Relaxed surfaces of MgSc5Nb6O24 (P-1)

Miller indices refer to the conventional cell with roughly a = 14.9 Å, b = 7.6 Å, c = 9.1 Å, alpha = 95.1°, beta = 82.1°, gamma = 125.3°. A slab's termination, or an adsorbate's site, needn't be the most stable one. Unless it was free, the lattice is the bulk crystal's, which may come from another functional.

A (2-11) slab (4 Mg, 24 Nb, 96 O and 20 Sc atoms, net moment 4 μB), relaxed in r2SCAN:
144
Lattice="11.3602 0 0 5.016 12.9244 0 0 0 25.0531" pbc="T T F"
O 7.681 2.354 7.428
O 12.385 4.864 7.434
O 8.455 5.267 7.428
O 14.723 11.366 7.443
O 3.076 0.119 7.489
O 10.765 1.317 7.5
O 3.796 3.075 7.469
O 5.568 6.59 7.481
O 10.161 8.809 7.503
O 6.284 9.541 7.508
O 10.945 11.75 7.472
O 13.208 7.767 7.577
Mg 6.779 0.62 7.957
Sc 4.67 4.817 8.118
Sc 9.313 7 8.055
Sc 7.223 11.296 8.094
Sc 11.708 3.171 8.294
Sc 14.157 9.562 8.266
Nb 3.511 1.586 8.538
Nb 8.081 3.77 8.476
Nb 10.592 10.318 8.512
Nb 15.337 12.823 8.5
Nb 12.755 6.308 8.564
Nb 5.954 8.031 8.551
O 5.726 12.16 9.034
O 13.345 12.82 9.009
O 5.342 1.301 9.093
O 9.946 3.545 9.056
O 6.208 4.096 9.088
O 3.222 5.724 9.092
O 7.859 7.808 9.11
O 4.136 8.417 9.144
O 12.461 10.031 9.08
O 8.704 10.537 9.133
O 1.649 1.943 9.155
O 10.837 6.44 9.153
O 12.209 4.444 10.117
O 7.678 2.38 10.227
O 14.697 10.861 10.168
O 3.045 0.214 10.291
O 10.602 0.851 10.285
O 3.911 3.043 10.251
O 8.511 5.217 10.264
O 5.558 6.718 10.281
O 10.255 8.85 10.3
O 6.381 9.505 10.299
O 10.967 11.509 10.325
O 13.144 7.317 10.361
Nb 5.782 2.682 10.707
Nb 1.202 0.565 10.758
Nb 10.36 4.905 10.759
Nb 3.656 7.003 10.777
Nb 8.189 9.176 10.763
Nb 12.871 11.215 10.786
Sc 2.357 3.78 11.427
Sc 9.123 1.666 11.486
Sc 7.023 5.926 11.485
Sc 4.846 10.257 11.481
Sc 9.559 12.401 11.485
Mg 11.688 8.011 11.624
O 10.172 3.41 11.849
O 5.607 1.22 11.891
O 1.335 2.009 11.892
O 5.97 4.155 11.877
O 3.486 5.501 11.878
O 8.11 7.704 11.898
O 3.85 8.489 11.921
O 12.711 9.811 11.936
O 8.489 10.625 11.901
O 5.974 11.978 11.859
O 13.096 12.769 11.853
O 10.582 6.312 11.952
O 10.388 0.963 13.117
O 7.889 2.285 13.132
O 12.516 4.462 13.101
O 3.25 0.149 13.152
O 3.629 3.069 13.155
O 8.252 5.273 13.175
O 5.769 6.619 13.176
O 12.927 7.363 13.204
O 10.403 8.764 13.161
O 6.132 9.554 13.162
O 15.019 10.929 13.2
O 10.781 11.72 13.194
Mg 11.41 2.762 13.429
Sc 6.893 0.517 13.572
Sc 4.716 4.848 13.568
Sc 9.382 6.994 13.626
Sc 13.976 9.107 13.567
Sc 7.195 11.298 13.568
Nb 3.549 1.598 14.29
Nb 8.082 3.77 14.276
Nb 12.738 5.869 14.294
Nb 5.956 8.092 14.346
Nb 10.536 10.209 14.295
Nb 15.243 12.483 14.267
O 9.955 3.457 14.692
O 5.787 12.189 14.728
O 5.358 1.269 14.754
O 1.484 1.924 14.753
O 6.181 4.055 14.772
O 3.228 5.556 14.789
O 7.827 7.731 14.802
O 4.06 8.394 14.826
O 12.497 9.922 14.768
O 8.694 10.56 14.762
O 10.889 6.33 14.936
O 13.418 12.837 14.885
O 3.034 0.237 15.92
O 7.602 2.357 15.909
O 3.879 2.966 15.943
O 12.262 4.334 15.9
O 10.09 8.831 15.898
O 10.638 0.743 15.973
O 8.516 5.05 15.961
O 5.53 6.678 15.965
O 13.153 7.228 15.997
O 6.396 9.473 15.96
O 14.769 10.878 16.044
O 11.029 11.538 16.019
Nb 1.146 0.456 16.541
Nb 5.784 2.743 16.502
Nb 10.344 4.465 16.489
Nb 8.227 9.188 16.515
Nb 3.657 7.004 16.577
Nb 12.778 10.875 16.553
Sc 8.942 1.212 16.787
Sc 11.39 7.603 16.759
Sc 7.069 5.956 16.935
Sc 2.426 3.773 16.998
Sc 9.531 12.402 16.959
Mg 4.959 10.154 17.096
O 5.454 1.233 17.545
O 1.578 1.965 17.55
O 9.89 3.007 17.476
O 6.17 4.183 17.572
O 3.284 5.506 17.625
O 10.714 5.91 17.619
O 7.942 7.698 17.584
O 4.058 8.42 17.625
O 12.334 9.457 17.553
O 8.663 10.655 17.565
O 5.809 11.948 17.581
O 13.392 12.332 17.61

A (2-11) slab with H added as an adsorbate (1 H, 4 Mg, 24 Nb, 96 O and 20 Sc atoms, net moment 3 μB), relaxed in r2SCAN with the first 90 atoms held:
145
Lattice="11.3602 0 0 5.016 12.9244 0 0 0 25.0531" pbc="T T F"
O 3.076 0.119 6.239
O 7.681 2.354 6.178
O 3.796 3.075 6.219
O 12.385 4.864 6.184
O 8.455 5.267 6.178
O 5.568 6.59 6.231
O 14.723 11.366 6.193
O 10.945 11.75 6.222
O 10.765 1.317 6.25
O 13.208 7.767 6.327
O 10.161 8.809 6.253
O 6.284 9.541 6.258
Mg 6.779 0.62 6.707
Sc 9.313 7 6.805
Sc 7.223 11.296 6.844
Sc 4.67 4.817 6.868
Sc 11.708 3.171 7.044
Sc 14.157 9.562 7.016
Nb 8.081 3.77 7.226
Nb 3.511 1.586 7.288
Nb 12.755 6.308 7.314
Nb 5.954 8.031 7.301
Nb 10.592 10.318 7.262
Nb 15.337 12.823 7.25
O 5.342 1.301 7.843
O 9.946 3.545 7.806
O 6.208 4.096 7.838
O 3.222 5.724 7.842
O 12.461 10.031 7.83
O 5.726 12.16 7.784
O 13.345 12.82 7.759
O 1.649 1.943 7.905
O 10.837 6.44 7.903
O 7.859 7.808 7.86
O 4.136 8.417 7.894
O 8.704 10.537 7.883
O 12.209 4.444 8.867
O 14.697 10.861 8.918
O 3.045 0.214 9.041
O 10.602 0.851 9.035
O 7.678 2.38 8.977
O 3.911 3.043 9.001
O 8.511 5.217 9.014
O 5.558 6.718 9.031
O 10.255 8.85 9.05
O 6.381 9.505 9.049
O 13.144 7.317 9.111
O 10.967 11.509 9.075
Nb 1.202 0.565 9.508
Nb 5.782 2.682 9.457
Nb 10.36 4.905 9.509
Nb 3.656 7.003 9.527
Nb 8.189 9.176 9.513
Nb 12.871 11.215 9.536
Sc 9.123 1.666 10.236
Sc 2.357 3.78 10.177
Sc 7.023 5.926 10.235
Sc 4.846 10.257 10.231
Sc 9.559 12.401 10.235
Mg 11.688 8.011 10.374
O 5.607 1.22 10.641
O 1.335 2.009 10.642
O 10.172 3.41 10.599
O 5.97 4.155 10.627
O 3.486 5.501 10.628
O 8.11 7.704 10.648
O 5.974 11.978 10.609
O 13.096 12.769 10.603
O 10.582 6.312 10.702
O 3.85 8.489 10.671
O 12.711 9.811 10.686
O 8.489 10.625 10.651
O 3.25 0.149 11.902
O 10.388 0.963 11.867
O 7.889 2.285 11.882
O 3.629 3.069 11.905
O 12.516 4.462 11.851
O 8.252 5.273 11.925
O 5.769 6.619 11.926
O 10.403 8.764 11.911
O 6.132 9.554 11.912
O 10.781 11.72 11.944
O 12.927 7.363 11.954
O 15.019 10.929 11.95
Mg 11.41 2.762 12.179
Sc 6.893 0.517 12.322
Sc 4.716 4.848 12.318
Sc 13.976 9.107 12.317
Sc 7.195 11.298 12.318
Sc 9.382 6.994 12.376
Nb 3.503 1.606 13.032
Nb 8.091 3.768 13.021
Nb 10.537 10.215 13.038
Nb 15.268 12.468 13.013
Nb 12.712 5.868 13.05
Nb 5.975 8.092 13.087
O 5.353 1.239 13.525
O 1.568 1.916 13.517
O 9.965 3.47 13.458
O 6.19 4.07 13.509
O 12.502 9.924 13.52
O 8.702 10.569 13.512
O 5.758 12.141 13.464
O 3.18 5.453 13.623
O 7.84 7.75 13.56
O 4.069 8.392 13.56
O 10.879 6.393 13.679
O 13.434 12.882 13.651
O 7.624 2.386 14.645
O 3.058 0.26 14.72
O 3.946 2.973 14.694
O 12.206 4.476 14.676
O 8.506 5.08 14.701
O 5.53 6.714 14.722
O 13.169 7.284 14.73
O 10.089 8.876 14.69
O 6.405 9.494 14.691
O 10.681 0.748 14.773
O 14.754 10.947 14.799
O 11.05 11.534 14.774
Nb 1.218 0.805 15.125
Nb 5.806 2.748 15.246
Nb 10.318 4.505 15.266
Nb 3.672 7.119 15.327
Nb 8.225 9.222 15.267
Nb 12.789 10.865 15.295
Sc 8.939 1.225 15.512
Sc 11.39 7.617 15.505
Sc 2.519 3.995 15.569
Sc 7.066 5.976 15.69
Sc 9.595 12.462 15.695
Mg 4.968 10.247 15.755
O 9.878 3.023 16.231
O 5.529 1.235 16.319
O 1.612 2.167 16.256
O 6.182 4.204 16.307
O 7.92 7.747 16.338
O 12.347 9.46 16.311
O 8.566 10.751 16.313
O 5.98 11.991 16.284
O 3.321 5.631 16.399
O 10.633 5.975 16.384
O 4.071 8.541 16.361
O 13.426 12.334 16.365
H 6.852 11.639 16.549

A (2-11) slab (4 Mg, 24 Nb, 96 O and 20 Sc atoms, net moment 4 μB), relaxed in r2SCAN with the first 90 atoms held:
144
Lattice="11.3602 0 0 5.016 12.9244 0 0 0 25.0531" pbc="T T F"
O 3.076 0.119 6.239
O 7.681 2.354 6.178
O 3.796 3.075 6.219
O 12.385 4.864 6.184
O 8.455 5.267 6.178
O 5.568 6.59 6.231
O 14.723 11.366 6.193
O 10.945 11.75 6.222
O 10.765 1.317 6.25
O 13.208 7.767 6.327
O 10.161 8.809 6.253
O 6.284 9.541 6.258
Mg 6.779 0.62 6.707
Sc 9.313 7 6.805
Sc 7.223 11.296 6.844
Sc 4.67 4.817 6.868
Sc 11.708 3.171 7.044
Sc 14.157 9.562 7.016
Nb 8.081 3.77 7.226
Nb 3.511 1.586 7.288
Nb 12.755 6.308 7.314
Nb 5.954 8.031 7.301
Nb 10.592 10.318 7.262
Nb 15.337 12.823 7.25
O 5.342 1.301 7.843
O 9.946 3.545 7.806
O 6.208 4.096 7.838
O 3.222 5.724 7.842
O 12.461 10.031 7.83
O 5.726 12.16 7.784
O 13.345 12.82 7.759
O 1.649 1.943 7.905
O 10.837 6.44 7.903
O 7.859 7.808 7.86
O 4.136 8.417 7.894
O 8.704 10.537 7.883
O 12.209 4.444 8.867
O 14.697 10.861 8.918
O 3.045 0.214 9.041
O 10.602 0.851 9.035
O 7.678 2.38 8.977
O 3.911 3.043 9.001
O 8.511 5.217 9.014
O 5.558 6.718 9.031
O 10.255 8.85 9.05
O 6.381 9.505 9.049
O 13.144 7.317 9.111
O 10.967 11.509 9.075
Nb 1.202 0.565 9.508
Nb 5.782 2.682 9.457
Nb 10.36 4.905 9.509
Nb 3.656 7.003 9.527
Nb 8.189 9.176 9.513
Nb 12.871 11.215 9.536
Sc 9.123 1.666 10.236
Sc 2.357 3.78 10.177
Sc 7.023 5.926 10.235
Sc 4.846 10.257 10.231
Sc 9.559 12.401 10.235
Mg 11.688 8.011 10.374
O 5.607 1.22 10.641
O 1.335 2.009 10.642
O 10.172 3.41 10.599
O 5.97 4.155 10.627
O 3.486 5.501 10.628
O 8.11 7.704 10.648
O 5.974 11.978 10.609
O 13.096 12.769 10.603
O 10.582 6.312 10.702
O 3.85 8.489 10.671
O 12.711 9.811 10.686
O 8.489 10.625 10.651
O 3.25 0.149 11.902
O 10.388 0.963 11.867
O 7.889 2.285 11.882
O 3.629 3.069 11.905
O 12.516 4.462 11.851
O 8.252 5.273 11.925
O 5.769 6.619 11.926
O 10.403 8.764 11.911
O 6.132 9.554 11.912
O 10.781 11.72 11.944
O 12.927 7.363 11.954
O 15.019 10.929 11.95
Mg 11.41 2.762 12.179
Sc 6.893 0.517 12.322
Sc 4.716 4.848 12.318
Sc 13.976 9.107 12.317
Sc 7.195 11.298 12.318
Sc 9.382 6.994 12.376
Nb 3.517 1.609 13.026
Nb 8.089 3.768 13.023
Nb 10.533 10.214 13.041
Nb 15.276 12.462 13.012
Nb 12.707 5.868 13.05
Nb 5.977 8.093 13.088
O 5.764 12.155 13.446
O 5.357 1.254 13.506
O 1.562 1.932 13.504
O 9.964 3.462 13.46
O 6.19 4.071 13.512
O 12.498 9.934 13.516
O 8.698 10.57 13.52
O 3.175 5.439 13.633
O 7.833 7.746 13.553
O 4.065 8.399 13.566
O 10.877 6.386 13.675
O 13.44 12.884 13.658
O 7.622 2.378 14.649
O 3.052 0.25 14.741
O 3.944 2.961 14.687
O 12.205 4.477 14.675
O 8.505 5.073 14.704
O 5.524 6.714 14.72
O 13.167 7.283 14.729
O 10.086 8.862 14.678
O 6.403 9.498 14.694
O 10.69 0.718 14.803
O 14.754 10.925 14.782
O 11.032 11.539 14.779
Nb 1.249 0.86 15.116
Nb 5.801 2.726 15.249
Nb 10.319 4.502 15.269
Nb 3.67 7.128 15.33
Nb 8.223 9.211 15.276
Nb 12.779 10.879 15.298
Sc 8.932 1.214 15.521
Sc 11.389 7.62 15.508
Sc 2.537 4.025 15.55
Sc 7.054 5.959 15.689
Sc 9.567 12.412 15.745
Mg 4.964 10.221 15.763
O 9.883 3.015 16.227
O 5.719 12.105 16.241
O 5.514 1.215 16.313
O 1.636 2.209 16.259
O 6.169 4.186 16.309
O 7.91 7.723 16.332
O 12.34 9.467 16.307
O 8.608 10.694 16.336
O 3.331 5.644 16.407
O 10.634 5.973 16.383
O 4.067 8.539 16.377
O 13.398 12.337 16.37

A (2-11) slab (4 Mg, 24 Nb, 96 O and 20 Sc atoms, net moment 4 μB), relaxed in HSE06+D4 with the first 90 atoms held:
144
Lattice="11.3602 0 0 5.016 12.9244 0 0 0 25.0531" pbc="T T F"
O 3.076 0.119 6.239
O 7.681 2.354 6.178
O 3.796 3.075 6.219
O 12.385 4.864 6.184
O 8.455 5.267 6.178
O 5.568 6.59 6.231
O 14.723 11.366 6.193
O 10.945 11.75 6.222
O 10.765 1.317 6.25
O 13.208 7.767 6.327
O 10.161 8.809 6.253
O 6.284 9.541 6.258
Mg 6.779 0.62 6.707
Sc 9.313 7 6.805
Sc 7.223 11.296 6.844
Sc 4.67 4.817 6.868
Sc 11.708 3.171 7.044
Sc 14.157 9.562 7.016
Nb 8.081 3.77 7.226
Nb 3.511 1.586 7.288
Nb 12.755 6.308 7.314
Nb 5.954 8.031 7.301
Nb 10.592 10.318 7.262
Nb 15.337 12.823 7.25
O 5.342 1.301 7.843
O 9.946 3.545 7.806
O 6.208 4.096 7.838
O 3.222 5.724 7.842
O 12.461 10.031 7.83
O 5.726 12.16 7.784
O 13.345 12.82 7.759
O 1.649 1.943 7.905
O 10.837 6.44 7.903
O 7.859 7.808 7.86
O 4.136 8.417 7.894
O 8.704 10.537 7.883
O 12.209 4.444 8.867
O 14.697 10.861 8.918
O 3.045 0.214 9.041
O 10.602 0.851 9.035
O 7.678 2.38 8.977
O 3.911 3.043 9.001
O 8.511 5.217 9.014
O 5.558 6.718 9.031
O 10.255 8.85 9.05
O 6.381 9.505 9.049
O 13.144 7.317 9.111
O 10.967 11.509 9.075
Nb 1.202 0.565 9.508
Nb 5.782 2.682 9.457
Nb 10.36 4.905 9.509
Nb 3.656 7.003 9.527
Nb 8.189 9.176 9.513
Nb 12.871 11.215 9.536
Sc 9.123 1.666 10.236
Sc 2.357 3.78 10.177
Sc 7.023 5.926 10.235
Sc 4.846 10.257 10.231
Sc 9.559 12.401 10.235
Mg 11.688 8.011 10.374
O 5.607 1.22 10.641
O 1.335 2.009 10.642
O 10.172 3.41 10.599
O 5.97 4.155 10.627
O 3.486 5.501 10.628
O 8.11 7.704 10.648
O 5.974 11.978 10.609
O 13.096 12.769 10.603
O 10.582 6.312 10.702
O 3.85 8.489 10.671
O 12.711 9.811 10.686
O 8.489 10.625 10.651
O 3.25 0.149 11.902
O 10.388 0.963 11.867
O 7.889 2.285 11.882
O 3.629 3.069 11.905
O 12.516 4.462 11.851
O 8.252 5.273 11.925
O 5.769 6.619 11.926
O 10.403 8.764 11.911
O 6.132 9.554 11.912
O 10.781 11.72 11.944
O 12.927 7.363 11.954
O 15.019 10.929 11.95
Mg 11.41 2.762 12.179
Sc 6.893 0.517 12.322
Sc 4.716 4.848 12.318
Sc 13.976 9.107 12.317
Sc 7.195 11.298 12.318
Sc 9.382 6.994 12.376
Nb 3.58 1.595 13.012
Nb 8.082 3.772 13.004
Nb 12.739 5.869 13.023
Nb 10.533 10.208 13.023
Nb 15.25 12.486 12.992
Nb 5.949 8.092 13.073
O 1.482 1.903 13.445
O 9.946 3.464 13.412
O 5.366 1.275 13.47
O 6.187 4.047 13.494
O 3.215 5.552 13.514
O 7.82 7.739 13.518
O 4.065 8.377 13.539
O 12.493 9.936 13.498
O 8.701 10.549 13.479
O 5.779 12.185 13.453
O 13.433 12.844 13.602
O 10.895 6.333 13.656
O 3.034 0.241 14.618
O 7.596 2.353 14.626
O 3.883 2.955 14.645
O 12.254 4.349 14.617
O 10.085 8.826 14.608
O 10.645 0.737 14.683
O 8.515 5.043 14.671
O 5.526 6.679 14.677
O 13.153 7.232 14.707
O 6.399 9.467 14.672
O 11.016 11.535 14.735
O 14.757 10.897 14.798
Nb 1.147 0.451 15.239
Nb 5.786 2.738 15.206
Nb 10.345 4.47 15.193
Nb 8.225 9.175 15.211
Nb 3.656 7.014 15.271
Nb 12.752 10.876 15.27
Sc 11.383 7.591 15.449
Sc 8.946 1.208 15.473
Sc 7.064 5.949 15.628
Sc 2.431 3.791 15.679
Sc 9.513 12.395 15.661
Mg 4.977 10.156 15.806
O 5.441 1.231 16.226
O 1.581 1.971 16.202
O 9.895 3.015 16.161
O 8.654 10.641 16.245
O 6.164 4.172 16.26
O 3.287 5.519 16.305
O 10.692 5.914 16.309
O 7.937 7.694 16.265
O 4.057 8.42 16.311
O 12.319 9.47 16.259
O 5.826 11.961 16.281
O 13.395 12.328 16.291
